Relaxed structures from a DFT study of an O vacancy near the interface of amorphous Al2O3 on β-Ga2O3(-201)

They can include metastable forms and reference structures, such as a clean host or a free molecule. Learned potentials proposed many of the starting structures, and made any amorphous part.

A periodic cell (Al96Ga120O323), relaxed in HSE06:
539
Lattice="10.9108 10.5813 0 -10.2616 10.5813 0 0 0 25.3893" pbc="T T T"
Al 0.499 9.917 0.035
Al 0.775 20.516 0.025
Ga -4.569 8.748 0.114
Ga 5.968 8.688 0.116
Ga 3.658 6.668 0.223
Ga 4.008 17.269 0.201
Ga -0.728 2.265 0.347
Ga -2.368 10.919 0.27
Ga -0.45 12.824 0.343
Ga 1.67 4.238 0.436
Ga 8.145 10.734 0.419
Ga 2 14.815 0.435
O 3.347 4.869 0.84
O -5.128 6.995 0.756
O 5.428 6.964 0.792
O 3.692 15.456 0.798
O 7.599 9.086 1.031
O -2.934 9.232 0.961
O 0.968 2.674 1.079
O 0.383 5.514 1.067
O -2.208 6.153 1.145
O -5.833 9.983 1.105
O 4.769 9.967 1.101
O 1.272 13.251 1.057
O 6.523 14.614 1.147
O 0.719 16.106 1.071
O -0.613 11.031 1.181
O 9.906 11.054 1.171
O -3.652 12.136 1.222
O 4.201 12.502 1.229
O -4.135 14.685 1.208
O -1.877 16.737 1.178
O 2.609 7.695 1.31
O -0.091 8.487 1.312
O -8.752 10.433 1.319
O 1.876 10.428 1.322
O 6.967 12.03 1.26
O -6.421 12.501 1.257
O 2.937 18.283 1.287
O 0.22 19.08 1.316
O -1.782 3.403 1.414
O -1.482 14 1.429
Ga -4.128 5.926 1.986
Ga -1.905 8.117 2.126
Ga -5.972 14.389 2.14
Ga 4.66 14.371 2.064
Ga -3.847 16.514 2.056
Ga -7.381 9.29 2.162
Ga 3.224 9.289 2.162
Ga -8.206 12.195 2.234
Ga 2.389 12.199 2.21
Ga 1.362 17.778 2.241
Ga -1.577 18.618 2.182
Ga 1.025 7.2 2.259
Ga -5.226 11.409 2.419
Ga 5.385 11.398 2.416
Ga -1.218 4.978 2.476
Ga -3.004 13.518 2.516
Ga 7.585 13.506 2.474
Ga -0.898 15.552 2.491
Ga 0.267 10.127 2.64
Ga 0.572 20.701 2.624
O -3.471 7.434 3.083
O 3.071 13.823 3.125
O 5.26 15.93 3.09
O 2.734 3.229 3.18
O 4.904 5.352 3.162
O 7.105 7.39 3.159
O -0.702 6.731 3.256
O -6.962 10.981 3.308
O 3.642 10.991 3.299
O -4.774 13.137 3.349
O 5.822 13.131 3.33
O -0.375 17.312 3.269
O -2.93 4.666 3.356
O 2.055 6.048 3.447
O -6.303 8.21 3.417
O 4.279 8.214 3.433
O 1.476 8.847 3.422
O -1.332 9.472 3.449
O 9.245 9.467 3.446
O -2.616 15.247 3.38
O 2.396 16.63 3.43
O 1.801 19.425 3.41
O 0.606 1.092 3.48
O -4.138 10.295 3.491
O 6.448 10.278 3.512
O 0.956 11.682 3.486
O -0.082 3.945 3.572
O -1.939 12.365 3.597
O 8.636 12.367 3.599
O 0.251 14.528 3.573
Ga 4.109 17.097 3.947
Ga 3.754 6.535 3.984
Ga -4.602 8.571 3.995
Ga 5.978 8.565 4.025
Ga -0.592 2.281 4.148
Ga 1.632 4.38 4.084
Ga -2.473 10.702 4.147
Ga -0.253 12.862 4.148
Ga 1.978 14.956 4.062
Ga 8.112 10.702 4.154
Ga -0.83 6.893 5.123
Ga -0.505 17.471 5.14
Ga -3.02 4.776 5.207
Ga -7.071 11.109 5.164
Ga 3.52 11.111 5.154
Ga -4.888 13.239 5.213
Ga 5.707 13.236 5.191
Ga -2.704 15.361 5.232
Ga 1.706 19.542 5.249
Ga 1.382 8.963 5.261
O -1.319 5.219 5.727
O 0.848 7.288 5.748
O -7.52 9.438 5.749
O -5.369 11.548 5.716
O 5.221 11.551 5.715
O 7.402 13.673 5.747
O -0.996 15.797 5.731
O 1.177 17.867 5.741
O 3.068 9.443 5.755
O -3.187 13.67 5.753
O 1.492 4.496 5.947
O -4.169 5.967 5.948
O 3.662 6.621 5.885
O -4.716 8.718 5.884
O 5.865 8.719 5.907
O 4.556 14.427 5.946
O 1.825 15.074 5.93
O 3.999 17.193 5.858
O -0.713 2.397 5.999
O -1.971 8.06 5.955
O 0.211 10.174 5.996
O -2.574 10.847 5.991
O 8.014 10.846 5.997
O -8.197 12.301 5.981
O 2.394 12.301 5.977
O -0.388 12.979 5.998
O -6.036 14.43 5.967
O -3.852 16.55 5.974
O -1.649 18.64 5.963
O 0.537 20.75 5.995
Ga -6.485 8.357 6.935
Ga 5.181 15.972 6.939
Ga 0.503 1.142 6.99
Ga 2.676 3.26 6.986
Ga -0.298 4.154 6.991
Ga 4.848 5.395 6.961
Ga 1.894 6.246 6.971
Ga -3.53 7.499 6.952
Ga 7.053 7.502 6.97
Ga 4.096 8.365 6.955
Ga -1.354 9.597 6.985
Ga 9.234 9.596 6.99
Ga -4.329 10.49 6.971
Ga 6.256 10.494 6.976
Ga 0.83 11.727 6.989
Ga -2.154 12.616 7.017
Ga 8.432 12.618 7.014
Ga 3.008 13.842 6.973
Ga 0.029 14.731 6.989
Ga 2.227 16.82 6.955
O 2.851 18.371 7.947
O 0.915 2.911 8.001
O -1.86 3.586 8.006
O 3.102 5.037 8
O 0.342 5.673 8.006
O -5.307 7.136 7.971
O 5.274 7.139 7.988
O 2.519 7.798 7.959
O -3.129 9.24 7.989
O 7.458 9.241 7.996
O -5.873 9.901 7.967
O 4.713 9.909 7.977
O -0.949 11.37 8.008
O 9.64 11.369 8.008
O -3.721 12.038 7.997
O 6.868 12.041 7.998
O 1.242 13.494 7.996
O -1.535 14.167 8.007
O 3.432 15.615 7.986
O 0.672 16.252 7.997
O -2.503 6.434 8.217
O -0.318 8.535 8.226
O -8.717 10.651 8.223
O 1.866 10.657 8.225
O -6.538 12.777 8.217
O 4.049 12.783 8.212
O -4.369 14.909 8.223
O 6.219 14.911 8.211
O -2.175 17.013 8.225
O 0.012 19.111 8.225
Ga -3.01 4.772 8.803
Ga -0.812 6.861 8.794
Ga 1.377 8.975 8.778
Ga -7.02 11.091 8.763
Ga 3.563 11.1 8.764
Ga -4.858 13.234 8.794
Ga 5.73 13.238 8.789
Ga -2.685 15.351 8.809
Ga -0.481 17.437 8.794
Ga 1.71 19.547 8.772
Ga -5.407 7.252 9.84
Ga 0.797 3.042 9.861
Ga 2.987 5.151 9.87
Ga 5.178 7.252 9.855
Ga -3.232 9.363 9.854
Ga 7.356 9.362 9.86
Ga -1.06 11.491 9.865
Ga 9.528 11.489 9.865
Ga 1.121 13.625 9.857
Ga 3.313 15.732 9.857
O 0.314 1.355 10.406
O 2.497 3.467 10.407
O 4.679 5.585 10.438
O -3.718 7.685 10.418
O 6.869 7.684 10.425
O -1.543 9.808 10.414
O 9.046 9.806 10.415
O 0.637 11.939 10.406
O 2.822 14.051 10.401
O 5.005 16.167 10.426
O -0.361 4.233 10.64
O -6.57 8.433 10.623
O 4.014 8.435 10.631
O 1.263 9.089 10.637
O -4.391 10.567 10.617
O 6.196 10.567 10.62
O -7.131 11.213 10.624
O 3.454 11.217 10.626
O -2.216 12.689 10.642
O 8.372 12.687 10.64
O -0.037 14.815 10.639
O 1.591 19.666 10.633
O -3.106 4.89 10.671
O 1.837 6.335 10.678
O -0.911 6.989 10.661
O -4.959 13.349 10.658
O 5.628 13.351 10.654
O -2.781 15.472 10.676
O 2.163 16.915 10.671
O -0.584 17.568 10.661
Ga -5.938 9.98 11.624
Ga 4.647 9.983 11.627
Ga -8.902 10.857 11.628
Ga 1.682 10.861 11.63
Ga -3.775 12.106 11.648
Ga 6.812 12.107 11.646
Ga -1.914 3.654 11.657
Ga 0.263 5.763 11.687
Ga -2.691 6.631 11.709
Ga 2.461 7.872 11.668
Ga -0.498 8.736 11.667
Ga -6.723 12.99 11.665
Ga 3.862 12.992 11.662
Ga -1.59 14.236 11.659
Ga -4.557 15.109 11.715
Ga 6.029 15.111 11.707
Ga 0.59 16.344 11.686
Ga -2.365 17.211 11.715
Ga 2.788 18.451 11.662
Ga -0.171 19.314 11.666
O 0.118 10.292 12.62
O -8.275 12.391 12.63
O 2.31 12.395 12.629
O 0.445 20.87 12.62
O -4.261 6.071 12.695
O -2.061 8.179 12.656
O -7.707 9.608 12.667
O 2.878 9.611 12.668
O -5.526 11.753 12.716
O 5.06 11.754 12.714
O -3.329 13.879 12.741
O 7.258 13.88 12.736
O -6.133 14.541 12.66
O 4.453 14.544 12.654
O -3.936 16.651 12.701
O -1.734 18.76 12.658
O -0.87 2.579 12.837
O -1.464 5.418 12.771
O 0.686 7.539 12.788
O -4.901 8.913 12.836
O 5.685 8.913 12.839
O -2.74 11.029 12.843
O 7.847 11.028 12.841
O -0.546 13.162 12.838
O -1.138 15.998 12.775
O 1.011 18.117 12.787
O 1.3 4.678 12.858
O 1.626 15.261 12.857
O 3.467 6.845 12.958
O 3.792 17.426 12.953
Ga -1.042 11.484 13.349
Ga 9.546 11.481 13.348
Ga 0.825 2.999 13.389
Ga -3.218 9.353 13.414
Ga 7.369 9.353 13.415
Ga 1.148 13.583 13.39
Ga 2.969 5.149 13.458
Ga -5.421 7.272 13.462
Ga 5.165 7.272 13.467
Ga 3.294 15.731 13.457
Al -7.789 9.724 14.437
Al 2.799 9.727 14.437
Al -5.588 11.785 14.52
Al 4.999 11.786 14.517
Al -3.369 13.955 14.538
Al 7.218 13.956 14.535
Al -1.439 5.489 14.594
Al 0.566 7.638 14.602
Al -1.114 16.069 14.597
Al 0.889 18.218 14.601
O -6.133 10.146 14.939
O 4.454 10.149 14.94
O -3.961 12.334 15.001
O 6.626 12.334 14.997
O -2.034 3.87 15.07
O 0.195 5.97 15.113
O -8.96 10.817 15.143
O 1.626 10.822 15.139
O -1.71 14.45 15.076
O 0.519 16.551 15.117
O 0.744 2.9 15.216
O 2.169 8.233 15.158
O -1.17 11.555 15.186
O 9.417 11.554 15.184
O 1.067 13.485 15.217
O -4.588 15.103 15.216
O 5.997 15.104 15.208
O 2.489 18.813 15.16
O 2.883 5.03 15.265
O -2.564 6.67 15.314
O -5.237 7.368 15.306
O 5.352 7.368 15.311
O -3.315 9.486 15.255
O 7.273 9.484 15.256
O 3.209 15.618 15.264
O -2.237 17.249 15.32
O -0.596 8.749 15.401
O -6.729 12.88 15.364
O 3.858 12.885 15.353
O -0.27 19.329 15.405
Al -4.143 6.064 15.914
Al -3.816 16.645 15.921
Al -8.402 12.282 16.007
Al 2.189 12.288 15.999
Al -2.948 11.247 16.113
Al 7.64 11.249 16.112
Al -6.193 14.469 16.106
Al 4.392 14.472 16.101
Al -0.936 2.724 16.206
Al -5.017 9.047 16.163
Al 5.576 9.047 16.164
Al -0.079 10.349 16.168
Al 10.505 10.35 16.172
Al -0.61 13.304 16.209
Al 1.372 5.147 16.444
Al -2.123 8.286 16.424
Al 8.467 8.285 16.43
Al 1.695 15.734 16.448
Al 2.347 8.305 16.962
Al 2.661 18.89 16.965
O 0.114 1.368 17.119
O -4.616 10.698 17.059
O 5.975 10.698 17.055
O 0.442 11.947 17.119
O -2.282 12.83 17.06
O 8.303 12.835 17.052
O -0.088 4.163 17.18
O -1.862 10.199 17.236
O 8.725 10.2 17.236
O 0.233 14.743 17.187
O 1.508 6.777 17.337
O -3.831 8.07 17.334
O 6.761 8.069 17.339
O -6.637 9.041 17.25
O 3.958 9.037 17.253
O 1.829 17.361 17.349
O 2.673 4.182 17.437
O -3.657 5.238 17.386
O 1.05 9.453 17.439
O 2.99 14.758 17.43
O -3.33 15.822 17.394
O -7.654 11.607 17.547
O 2.942 11.606 17.532
O 1.367 20.039 17.45
O -1.277 7.176 17.7
O -5.157 14.085 17.671
O 5.424 14.089 17.665
O -0.951 17.762 17.714
Al -6.167 10.709 17.912
Al 4.426 10.709 17.908
Al -3.281 13.973 18.079
Al 7.303 13.973 18.076
Al -9.182 11.004 18.283
Al 1.42 10.996 18.265
Al -2.382 5.932 18.354
Al -2.054 16.514 18.365
Al 3.828 4.103 18.733
Al 0.33 7.387 18.676
Al 4.144 14.686 18.727
Al 0.653 17.982 18.7
Al -2.466 11.102 18.817
Al 8.119 11.102 18.818
Al -0.366 4.092 18.91
Al -0.047 14.673 18.915
O -2.118 4.245 18.965
O -1.798 14.822 18.972
Al -3.962 8.252 19.107
Al 6.641 8.253 19.112
O -3.628 12.484 19.167
O 6.954 12.484 19.158
O 0.119 5.728 19.554
O 2.131 7.882 19.614
O 0.427 16.31 19.569
O 2.426 18.473 19.625
O 4.199 5.539 19.68
O -3.115 6.783 19.716
O -5.668 8.327 19.694
O 4.939 8.324 19.708
O -3.032 9.608 19.699
O 7.553 9.615 19.705
O -5.889 11.011 19.663
O 4.699 11.009 19.657
O 4.496 16.13 19.665
O -2.784 17.363 19.732
O 0.464 2.863 19.854
O -0.262 8.561 19.896
O 1.502 10.743 19.932
O -1.124 11.243 19.901
O 9.463 11.255 19.894
O 0.774 13.442 19.869
O 0.043 19.156 19.92
O -9.1 10.748 19.952
O -6.764 13.51 20.012
O 3.806 13.506 19.996
Al 3.633 7.157 20.12
Al 3.932 17.744 20.113
Al -5.033 12.625 20.286
Al 5.544 12.635 20.272
Al 1.938 3.055 20.816
Al 1.258 9.076 20.816
Al -1.515 9.558 20.837
Al -6.172 9.694 20.786
Al 4.43 9.696 20.787
Al 2.261 13.635 20.819
Al 1.556 19.679 20.836
Al -0.065 1.263 20.903
Al 9.061 9.589 20.866
Al 0.279 11.832 20.881
O -4.431 14.268 21.014
O 6.13 14.288 20.967
Al 0.322 5.803 21.304
Al 5.35 15.869 21.342
Al 0.634 16.366 21.319
Al 5.042 5.272 21.359
Al -2.605 6.463 21.387
Al -2.272 17.045 21.405
O 1.667 4.645 21.666
O 1.984 15.218 21.671
O -1.349 5.208 21.829
O 4.118 6.847 21.802
O -6.491 6.852 21.793
O -7.672 9.412 21.756
O 2.93 9.408 21.75
O -1.921 7.991 21.896
O 0.055 10.189 21.871
O 1.888 12.389 21.948
O -1.04 15.763 21.855
O -1.615 18.585 21.921
O 0.339 20.807 21.917
O 1.558 1.818 21.952
O 0.915 7.3 21.994
O -4.841 12.019 21.979
O 5.734 12.041 21.967
O 1.212 17.871 22.002
O -4.179 6.225 22.084
O -5.028 9.292 22.053
O 5.551 9.304 22.083
O -3.838 16.779 22.111
O -1.101 2.191 22.237
O 8.146 10.518 22.325
O -0.779 12.719 22.291
O -2.409 10.473 22.355
Al -4.084 10.607 22.741
Al 6.486 10.637 22.748
O 4.286 4.39 22.772
Al -5.104 7.638 22.823
Al 5.496 7.63 22.829
Al -4.678 13.663 22.781
Al 5.927 13.703 22.757
O 4.607 14.976 22.76
Al -1.704 3.715 22.9
Al -1.378 14.253 22.938
Al 2.644 4.746 23.169
Al -0.88 11.086 23.172
Al 9.584 11.212 23.215
Al 2.968 15.33 23.171
O -3.402 3.688 23.486
Al -7.504 9.395 23.548
Al 3.122 9.395 23.543
Al -1.943 8.28 23.643
O -3.064 14.099 23.597
Al 1.705 1.718 23.675
Al 0.98 7.359 23.727
Al 2.073 12.286 23.672
Al 1.289 17.935 23.731
Al -1.637 18.87 23.666
O -3.659 7.996 23.972
O 6.92 7.959 23.993
O 2.036 3.404 24.149
O -7.264 11.098 24.102
O 3.396 11.101 24.084
O 2.379 13.976 24.145
O 2.2 6.122 24.212
O -0.72 7.004 24.216
O -6.337 8.149 24.164
O 4.281 8.149 24.183
O 2.508 16.704 24.206
O -0.409 17.612 24.243
O 1.57 8.917 24.272
O -1.049 9.65 24.349
O 0.597 11.547 24.332
O 1.833 19.517 24.259
O 0.216 1.022 24.358
O -0.851 4.127 24.414
O 9.409 9.72 24.404
O -5.125 13.024 24.429
O 5.591 12.988 24.401
O -0.533 14.724 24.425
O -4.482 10.514 24.464
O 6.2 10.492 24.501
O 8.572 12.25 24.68
Al 4.815 11.544 25.147
Al 7.132 13.456 25.145
Al -5.847 11.536 25.151
Al -1.014 5.645 25.293
Al -3.662 13.533 25.268
Al -0.691 16.239 25.313
